Relaxed point defects in GeCdLi2O4 (I-42m)

Each is one defect in a periodic cell, named by the atoms that it adds and removes. Nearby atoms may have rearranged, and its site needn't be the most stable one. Unless it was free, the lattice is the bulk crystal's, which may come from another functional.

One interstitial H atom (Cd16Ge16HLi32O64, charge +1), loosely relaxed in r2SCAN:
129
Lattice="0 -9.5521 -7.9844 -9.5521 0 -7.9844 9.5521 0 -7.9844" pbc="T T T"
H 0.618 -9.011 -22.037
O -1.29 -8.228 -20.944
Ge -2.361 -7.188 -19.949
O -3.392 -8.199 -18.912
O 1.416 -8.138 -18.851
O -1.351 -6.156 -18.912
Li -4.77 -7.177 -17.97
Li 2.438 -9.534 -17.934
Li 0.02 -7.114 -17.935
O -5.818 -8.544 -16.989
O -1.008 -8.541 -17.043
O 3.789 -8.514 -16.991
O -3.763 -5.799 -17.012
O 1.039 -5.764 -16.992
O -1.01 -3.76 -17.028
Ge 4.795 -9.549 -15.956
Cd -2.376 -7.162 -15.969
Cd 2.398 -7.155 -15.961
Cd 7.135 -7.154 -15.968
Ge 0.004 -4.756 -15.958
Ge 4.778 -4.775 -15.952
Cd 2.399 -2.418 -15.978
O -1.042 -1.043 -14.966
O -8.628 -8.635 -14.904
O 5.825 -8.551 -14.901
O -3.76 -8.538 -14.928
O 1.017 -8.536 -14.934
O -5.787 -5.789 -14.907
O -1.013 -5.783 -14.924
O 3.767 -5.786 -14.896
O -3.767 -3.766 -14.916
O 1.002 -3.726 -14.905
Li 2.392 -9.548 -13.98
Li -4.768 -7.167 -13.97
Li 0.005 -7.161 -13.981
Li 4.788 -7.173 -13.965
Li -2.383 -4.769 -13.972
Li 2.379 -4.764 -13.967
Li 7.161 -4.775 -13.958
Li -4.768 -2.384 -13.969
Li 4.781 -2.393 -13.96
Li 9.478 -7.047 -13.907
Li -0.016 -2.365 -13.939
Li 2.535 -0.078 -13.908
Li -2.365 -0.018 -13.938
O -6.157 -8.186 -13.029
O -1.37 -8.175 -13.035
O 3.405 -8.179 -13.023
O -8.184 -6.164 -13.03
O 6.174 -6.175 -13.014
O -3.398 -6.147 -13.039
O 1.375 -6.147 -13.024
O -6.147 -3.401 -13.039
O -1.372 -3.392 -13.011
O 3.375 -3.373 -13.02
O -3.392 -1.374 -13.007
O 1.327 -1.277 -12.966
Cd -4.756 -9.547 -11.962
Cd 0.004 -9.549 -12.014
Ge -7.152 -7.156 -11.971
Ge -2.383 -7.155 -11.989
Ge 2.39 -7.162 -11.978
Cd -9.547 -4.763 -11.967
Cd -4.775 -4.776 -12.005
Cd -0.003 -4.777 -11.999
Cd 4.77 -4.778 -11.998
Ge -2.403 -2.405 -11.954
Ge 2.363 -2.355 -11.971
Ge 7.166 -2.387 -11.972
Cd -0.017 -0.011 -11.632
O -3.407 -8.161 -10.939
O 1.371 -8.181 -10.931
O -6.134 -6.136 -10.943
O -1.372 -6.14 -10.938
O 3.402 -6.147 -10.922
O -8.161 -3.411 -10.939
O -3.422 -3.426 -10.924
O 1.352 -3.388 -10.936
O 6.142 -3.408 -10.935
O -6.14 -1.375 -10.937
O 3.395 -1.349 -10.931
O -1.424 -1.426 -10.838
Li -2.413 -9.543 -10.016
Li -4.772 -7.15 -9.981
Li 0.001 -7.149 -10.014
Li -7.148 -4.775 -9.983
Li -2.397 -4.785 -9.98
Li 2.372 -4.766 -9.987
Li 7.164 -4.787 -9.991
Li -4.781 -2.4 -9.983
Li -0.009 -2.433 -9.952
Li 4.763 -2.387 -9.991
Li -2.431 -0.01 -9.953
O -1.022 -8.514 -9.071
O -8.516 -1.026 -9.074
O 1.013 -1.011 -9.058
O -3.765 -5.788 -9.024
O 1.01 -5.819 -9.002
O -5.785 -3.768 -9.028
O -1.022 -3.786 -9.024
O 3.752 -3.763 -9.027
O -3.781 -1.026 -9.029
O 5.791 -1.01 -9.044
Cd 2.451 -7.104 -8.054
Ge 9.455 -0.098 -8.116
Ge -0.009 -4.782 -7.966
Ge 4.775 -4.777 -7.985
Cd -2.392 -2.395 -7.988
Cd 2.39 -2.378 -7.979
Cd 7.119 -2.433 -8.035
Ge -4.777 -0.011 -7.973
Ge 0.003 0.001 -7.994
O -1.015 -1.017 -6.954
O -1.034 -5.798 -6.933
O -3.758 -3.76 -6.921
O 1.015 -3.762 -6.939
O -5.791 -1.041 -6.943
O 3.77 -1.014 -6.937
Li 2.387 -4.772 -5.984
Li -0.001 -2.384 -5.991
Li -2.382 -0.002 -5.993
O -1.367 -3.401 -5.035
O -3.399 -1.368 -5.036
O 1.378 -1.372 -5.049
Ge 2.397 -2.387 -4.003
Cd 4.776 -0.004 -4.011
O -1.366 -1.365 -2.942
Li 0.008 -2.415 -2.034
Li 2.402 -0.002 -2.03

One interstitial H atom (Cd16Ge16HLi32O64, charge -1), relaxed in r2SCAN:
129
Lattice="0 -9.5521 -7.9844 -9.5521 0 -7.9844 9.5521 0 -7.9844" pbc="T T T"
Li 2.348 -9.523 -21.929
Li -0.014 -7.104 -21.873
O -1.397 -8.207 -21
Ge -2.426 -7.216 -19.944
Ge 2.35 -7.127 -19.896
Cd -0.043 -4.734 -19.581
O -3.451 -8.222 -18.897
O 1.355 -8.184 -18.863
O -1.451 -6.252 -18.841
Li -0.035 -7.177 -17.886
Li 4.777 -7.161 -17.942
Li 2.4 -4.741 -17.887
O -0.934 -3.844 -17.436
O -1.04 -8.583 -16.973
O -5.806 -8.523 -16.976
O 3.75 -8.527 -16.983
O -3.826 -5.809 -16.994
O 0.955 -5.731 -17.014
Cd -2.413 -7.168 -15.975
Cd 2.326 -7.103 -16.023
Ge -0.135 -4.642 -15.991
Ge -4.796 -9.534 -15.92
Cd 7.168 -7.167 -15.935
Ge 4.796 -4.778 -15.934
H -1.218 -3.559 -15.156
O -0.993 -5.88 -14.988
O 1.104 -3.783 -14.989
O -8.558 -8.476 -14.887
O -3.785 -8.516 -14.872
O 1.034 -8.545 -14.918
O 5.795 -8.55 -14.906
O -5.852 -5.771 -14.886
O 3.769 -5.811 -14.918
O -3.809 -3.741 -14.937
O -1.036 -0.968 -14.937
Li -2.389 -9.548 -13.959
Li 2.4 -9.542 -13.984
Li 0.009 -7.152 -14.012
Li 4.766 -7.177 -13.984
Li 2.374 -4.786 -14.012
Li -2.323 -4.706 -14.033
Li -0.071 -2.454 -14.033
Li -4.736 -2.39 -13.98
Li 4.771 -2.389 -13.959
Li -2.386 -0.041 -13.981
Li -4.807 -7.125 -13.944
Li -7.225 -4.762 -13.888
Li 7.211 -4.788 -13.906
O -1.377 -8.162 -13.03
O 3.406 -8.183 -13.025
O -6.199 -8.13 -12.994
O 1.375 -6.152 -13.021
O 6.138 -6.173 -13.01
O -3.402 -6.11 -13.026
O -6.123 -3.379 -13.016
O 3.385 -3.401 -13.03
O -3.376 -1.4 -12.994
O 1.333 -1.375 -13.026
O -8.257 -6.071 -12.872
O -1.34 -3.437 -12.856
Cd -4.796 -9.533 -12.019
Cd -0.001 -9.535 -12.013
Ge 2.392 -7.169 -11.98
Ge -2.399 -7.145 -11.987
Cd -4.774 -4.762 -11.956
Cd 4.758 -4.777 -12.014
Ge -7.113 -2.351 -11.96
Ge 2.368 -2.379 -11.987
Cd -0.015 -0.004 -11.955
Cd 0.037 -4.814 -11.906
Ge -2.385 -2.392 -11.896
Ge 7.162 -2.387 -11.95
O -3.426 -8.171 -10.956
O 3.393 -1.351 -10.957
O 1.37 -8.177 -10.933
O -1.388 -6.163 -10.906
O -6.146 -6.132 -10.879
O 3.4 -6.147 -10.933
O -3.433 -3.389 -10.863
O 1.386 -3.39 -10.906
O 6.097 -3.39 -10.933
O -8.078 -3.326 -10.858
O -6.108 -1.325 -10.913
O -1.388 -1.345 -10.863
Li -2.394 -9.516 -9.983
Li 2.397 -9.526 -9.973
Li -0.007 -7.165 -9.979
Li 4.749 -7.174 -9.973
Li -2.394 -4.777 -9.964
Li 2.388 -4.771 -9.979
Li 7.076 -4.825 -10.015
Li 0 -2.383 -9.964
Li 4.739 -2.383 -9.983
Li 2.384 -0.003 -9.958
Li -4.774 -2.364 -9.934
Li -2.413 -0.003 -9.934
O -1.016 -8.505 -9.031
O -3.747 -5.796 -9.003
O 1.002 -5.78 -9.044
O -1.024 -3.754 -9.013
O 3.729 -3.761 -9.03
O -5.746 -3.736 -8.989
O -8.52 -0.951 -9.011
O -3.767 -1.01 -8.957
O 1.02 -1.03 -9.002
O 5.791 -1.016 -9.036
Cd 7.213 -2.438 -8.148
Ge -0.005 -9.507 -7.96
Cd 2.369 -7.146 -7.975
Ge -0.004 -4.773 -7.974
Ge 4.73 -4.772 -7.96
Cd -7.161 -2.364 -7.991
Cd 2.391 -2.393 -7.951
Ge 4.778 -0.003 -7.977
Cd -2.386 -2.391 -7.946
Ge 0.001 -0.021 -7.949
O -1.015 -5.79 -6.93
O -3.737 -3.78 -6.883
O 1.013 -3.761 -6.931
O -5.813 -0.993 -6.888
O -0.997 -1.04 -6.882
O 3.774 -1.02 -6.921
Li 0.011 -2.436 -5.922
O -3.399 -1.378 -5.033
O 1.396 -1.361 -5.026
O -1.341 -3.436 -4.94
Cd 4.791 -0.016 -4.046
O -1.387 -1.322 -2.948
Li 0.047 -2.302 -2.031
